Relaxed structures from a DFT study of GaMe3 adsorbed on bare NiAl(110)

They can include metastable forms and reference structures, such as a clean host or a free molecule. Learned potentials proposed many of the starting structures, and made any amorphous part.

A slab (Al32C3GaH9Ni32), relaxed in vdW-DF2 with the first 32 atoms held:
77
Lattice="11.7522 0 0 -5.8761 8.3101 0 0 0 27.7614" pbc="T T F"
Al 1.469 0 5.141
Al 4.407 0 5.141
Al 7.346 0 5.141
Al 10.283 0 5.141
Ni 0 2.078 5.141
Ni 2.938 2.078 5.141
Ni 5.876 2.078 5.141
Ni 8.814 2.078 5.141
Al -1.469 4.155 5.141
Al 1.469 4.155 5.141
Al 4.407 4.155 5.141
Al 7.346 4.155 5.141
Ni -2.938 6.233 5.141
Ni 0 6.233 5.141
Ni 2.938 6.233 5.141
Ni 5.876 6.233 5.141
Ni 0 0 7.219
Ni 2.938 0 7.219
Ni 5.876 0 7.219
Ni 8.814 0 7.219
Al -1.469 2.078 7.219
Al 1.469 2.078 7.219
Al 4.407 2.078 7.219
Al 7.346 2.078 7.219
Ni -2.938 4.155 7.219
Ni 0 4.155 7.219
Ni 2.938 4.155 7.219
Ni 5.876 4.155 7.219
Al -4.407 6.233 7.219
Al -1.469 6.233 7.219
Al 1.469 6.233 7.219
Al 4.407 6.233 7.219
Ni 5.876 2.084 9.244
Ni -0.001 6.234 9.242
Ni 2.943 6.242 9.242
Ni 5.87 6.217 9.239
Al 4.414 0.008 9.287
Al 7.342 0 9.299
Al 10.281 0.002 9.286
Ni 0.031 2.082 9.303
Ni 2.911 2.075 9.304
Ni 8.811 2.097 9.261
Al 4.406 4.149 9.302
Al -1.474 4.151 9.298
Al 1.47 4.157 9.325
Al 7.351 4.155 9.317
Ni -2.933 6.208 9.257
Al -4.41 8.308 9.306
Ni -2.924 8.309 11.232
Ni 5.858 8.302 11.245
Ni -0.018 4.161 11.258
Ni 2.954 4.158 11.262
Ni 5.873 4.162 11.281
Ni 0.005 8.308 11.267
Ni 2.936 8.303 11.259
Al 4.423 2.076 11.441
Al 7.336 2.07 11.435
Al 10.275 2.061 11.388
Ni -2.928 4.162 11.382
Al -4.417 6.254 11.419
Al -1.457 6.252 11.425
Al 1.471 6.225 11.469
Al 4.402 6.234 11.478
Al 1.472 2.073 11.934
Ga -2.747 4.219 13.824
C 1.444 2.032 13.96
H 0.583 1.462 14.319
H 2.353 1.552 14.337
H 9.165 1.612 14.396
H 1.391 3.047 14.365
H -2.832 6.834 14.376
C -2.93 5.912 14.948
C 9.238 2.541 14.959
H -1.531 2.599 15.435
H -3.918 5.887 15.419
H 8.473 2.557 15.739
H -2.171 5.884 15.734
